Relaxed surfaces of Co21Ge2B6 (Fm-3m)

Miller indices refer to the conventional cell with roughly a = 10.4 Å. A slab's termination, or an adsorbate's site, needn't be the most stable one. Unless it was free, the lattice is the bulk crystal's, which may come from another functional.

A (111) slab (12 B, 42 Co and 4 Ge atoms, net moment 58.3 μB), relaxed in r2SCAN with the first 23 atoms held:
58
Lattice="7.3425 0 0 -3.6712 6.3588 0 0 0 25.1673" pbc="T T F"
Co 0 2.031 10.726
Co -1.912 5.343 10.726
Co 1.912 5.343 10.726
Co 3.671 0.68 10.969
Co 2.425 2.839 10.969
Co 4.918 2.839 10.969
B 1.624 0.938 11.334
B 5.718 0.938 11.334
B 3.671 4.483 11.334
Ge 0 4.239 11.506
Co 0 0 12.162
Co -1.178 2.12 13.005
Co 1.178 2.12 13.005
Co 3.671 2.12 13.005
Co -2.425 4.279 13.005
Co 2.425 4.279 13.005
Co -1.247 6.319 13.005
Co 1.247 6.319 13.005
Co 0 4.239 13.848
Ge 0 0 14.504
B -1.624 3.301 14.676
B 1.624 3.301 14.676
B 0 6.115 14.676
Ge 3.671 2.12 6.664
Co 2.453 0.009 7.05
Co 4.89 0.009 7.05
Co 1.234 2.12 7.05
Co 6.108 2.12 7.05
Co 0 4.239 7.123
Co 2.453 4.23 7.05
Co 4.89 4.23 7.05
Co 0 0 7.786
B 0 1.909 8.661
B -2.018 5.404 8.661
B 2.018 5.404 8.661
Co -1.242 3.522 9.078
Co 1.242 3.522 9.078
Co 0 5.673 9.078
Co 1.839 1.062 9.25
Co 5.504 1.062 9.25
Co 3.671 4.235 9.25
Co 2.408 1.39 15.063
Co 4.935 1.39 15.063
Co 3.671 3.579 15.063
Co 0 2.195 15.284
Co -1.77 5.261 15.284
Co 1.77 5.261 15.284
Co -1.691 3.263 16.736
Co 1.691 3.263 16.736
Co 0 6.191 16.736
Co 1.261 0.728 17.017
Co 6.082 0.728 17.017
Co 3.671 4.903 17.017
Ge 3.671 2.12 17.184
B 0 2.297 17.305
B -1.682 5.21 17.305
B 1.682 5.21 17.305
Co 0 4.239 18.036

A (111) slab (12 B, 42 Co and 4 Ge atoms, net moment 54.6 μB), relaxed in r2SCAN with the first 19 atoms held:
58
Lattice="7.3425 0 0 -3.6712 6.3588 0 0 0 25.3544" pbc="T T F"
Co 0 2.031 11.569
Co -1.912 5.343 11.569
Co 1.912 5.343 11.569
Co 3.671 0.68 11.812
Co 2.425 2.839 11.812
Co 4.918 2.839 11.812
B 1.624 0.938 12.177
B 5.718 0.938 12.177
B 3.671 4.483 12.177
Ge 0 4.239 12.349
Co 0 0 13.005
Co -1.178 2.12 13.848
Co 1.178 2.12 13.848
Co 3.671 2.12 13.848
Co -2.425 4.279 13.848
Co 2.425 4.279 13.848
Co -1.247 6.319 13.848
Co 1.247 6.319 13.848
Co 0 4.239 14.691
Co 3.671 2.12 7.151
Co 2.461 0.041 7.872
Co 4.882 0.041 7.872
Co 1.266 2.111 7.872
Co 6.077 2.111 7.872
Co 0 4.239 7.931
Co 2.476 4.207 7.872
Co 4.866 4.207 7.872
Co 0 0 8.508
B 0 1.89 9.514
Ge 3.671 2.12 9.532
B -2.034 5.414 9.514
B 2.034 5.414 9.514
Co -1.254 3.515 9.877
Co 1.254 3.515 9.877
Co 0 5.687 9.877
Co 1.708 0.986 10.113
Co 5.634 0.986 10.113
Co 3.671 4.386 10.113
Ge 0 0 15.293
B -1.625 3.301 15.544
B 1.625 3.301 15.544
B 0 6.116 15.544
Co 2.411 1.392 15.916
Co 4.931 1.392 15.916
Co 3.671 3.575 15.916
Co 0 2.174 16.101
Co -1.789 5.272 16.101
Co 1.789 5.272 16.101
Co -1.577 3.329 17.591
Co 1.577 3.329 17.591
Co 0 6.06 17.591
Co 1.275 0.736 17.869
Co 6.068 0.736 17.869
Co 3.671 4.887 17.869
Ge 3.671 2.12 18.023
B 0 2.245 18.084
B -1.727 5.236 18.084
B 1.727 5.236 18.084

A (100) slab (12 B, 42 Co and 4 Ge atoms, net moment 57.4 μB), relaxed in r2SCAN with the first 29 atoms held:
58
Lattice="7.3425 0 0 0 7.3425 0 0 0 23.8696" pbc="T T F"
Co 0 0 9.905
Co 2.493 0 9.905
Co 4.849 0 9.905
B 2.047 2.047 9.905
B 5.296 2.047 9.905
Co 0 2.493 9.905
Co 0 4.849 9.905
B 2.047 5.296 9.905
B 5.296 5.296 9.905
Co 3.671 1.912 11.149
Co 1.912 3.671 11.149
Co 5.43 3.671 11.149
Co 3.671 5.43 11.149
Co 1.247 1.247 11.668
Co 6.096 1.247 11.668
Co 1.247 6.096 11.668
Co 6.096 6.096 11.668
B 3.671 3.671 12.202
Ge 3.671 0 12.501
Ge 0 3.671 12.501
B 0 0 12.8
Co 2.425 2.425 13.334
Co 4.918 2.425 13.334
Co 2.425 4.918 13.334
Co 4.918 4.918 13.334
Co 1.759 0 13.853
Co 5.583 0 13.853
Co 0 1.759 13.853
Co 0 5.583 13.853
B 0 0 7.642
Ge 3.671 0 7.554
Ge 0 3.671 7.554
B 3.671 3.671 7.884
Co 1.318 1.318 8.106
Co 6.024 1.318 8.106
Co 1.318 6.024 8.106
Co 6.024 6.024 8.106
Co 3.671 1.946 8.7
Co 1.946 3.671 8.7
Co 5.396 3.671 8.7
Co 3.671 5.396 8.7
B 1.61 1.61 15.064
B 5.732 1.61 15.064
Co 3.671 3.671 15.133
B 1.61 5.732 15.064
B 5.732 5.732 15.064
Co 3.671 1.187 15.157
Co 1.187 3.671 15.157
Co 6.155 3.671 15.157
Co 3.671 6.155 15.157
Co 1.774 0 16.37
Co 5.569 0 16.37
Co 0 1.774 16.37
Co 0 5.569 16.37
Co 2.428 2.428 16.792
Co 4.914 2.428 16.792
Co 2.428 4.914 16.792
Co 4.914 4.914 16.792

A (110) slab (18 B, 63 Co and 6 Ge atoms, net moment 83.9 μB), relaxed in r2SCAN with the first 29 atoms held:
87
Lattice="7.3425 0 0 0 10.3838 0 0 0 23.8556" pbc="T T F"
Co 1.247 1.763 10.75
Co 6.096 1.763 10.75
Co 3.671 5.192 10.681
Co 1.247 8.621 10.75
Co 6.096 8.621 10.75
B 1.624 5.192 11.127
B 5.718 5.192 11.127
Co 0 3.948 11.262
Co 0 6.436 11.262
Co 3.671 1.244 11.415
Co 3.671 9.14 11.415
B 2.047 0 11.55
B 5.296 0 11.55
Co 2.425 3.429 11.928
Co 4.918 3.429 11.928
Co 2.425 6.955 11.928
Co 4.918 6.955 11.928
Co 0 0 11.996
Co 1.912 1.244 13.174
Co 5.43 1.244 13.174
B 3.671 2.297 13.174
Ge 0 2.596 13.174
Co 1.178 5.192 13.174
Co 3.671 5.192 13.174
Co 6.164 5.192 13.174
Ge 0 7.788 13.174
B 3.671 8.087 13.174
Co 1.912 9.14 13.174
Co 5.43 9.14 13.174
Co 0 0 7.219
Co 2.489 3.442 7.185
Co 4.853 3.442 7.185
Co 2.489 6.942 7.185
Co 4.853 6.942 7.185
B 2.081 0 7.504
B 5.261 0 7.504
Co 3.671 1.26 7.606
Co 3.671 9.124 7.606
Co 0 3.898 7.696
Co 0 6.486 7.696
B 1.572 5.192 7.803
B 5.771 5.192 7.803
Co 1.279 1.755 8.201
Co 6.064 1.755 8.201
Co 1.279 8.629 8.201
Co 6.064 8.629 8.201
Co 3.671 5.192 8.261
Co 0 0 9.52
Co 2.492 0 9.529
Co 4.85 0 9.529
B 0 2.844 9.501
Co 1.733 3.954 9.482
Co 5.61 3.954 9.482
Co 1.733 6.43 9.482
Co 5.61 6.43 9.482
B 0 7.54 9.501
Ge 3.671 2.611 9.584
Ge 3.671 7.773 9.584
Co 0 0 14.409
Co 2.444 3.438 14.426
Co 4.899 3.438 14.426
Co 2.444 6.946 14.426
Co 4.899 6.946 14.426
B 2.062 0 14.76
B 5.281 0 14.76
Co 3.671 1.233 14.886
Co 3.671 9.151 14.886
Co 0 3.962 15.071
Co 0 6.422 15.071
B 1.646 5.192 15.199
B 5.696 5.192 15.199
Co 1.286 1.75 15.718
Co 6.057 1.75 15.718
Co 1.286 8.634 15.718
Co 6.057 8.634 15.718
Co 3.671 5.192 15.846
Co 2.476 0 16.74
Co 4.867 0 16.74
Ge 3.671 2.696 16.679
B 0 2.871 16.738
B 0 7.513 16.738
Ge 3.671 7.687 16.679
Co 0 0 16.771
Co 1.657 3.982 16.842
Co 5.685 3.982 16.842
Co 1.657 6.402 16.842
Co 5.685 6.402 16.842
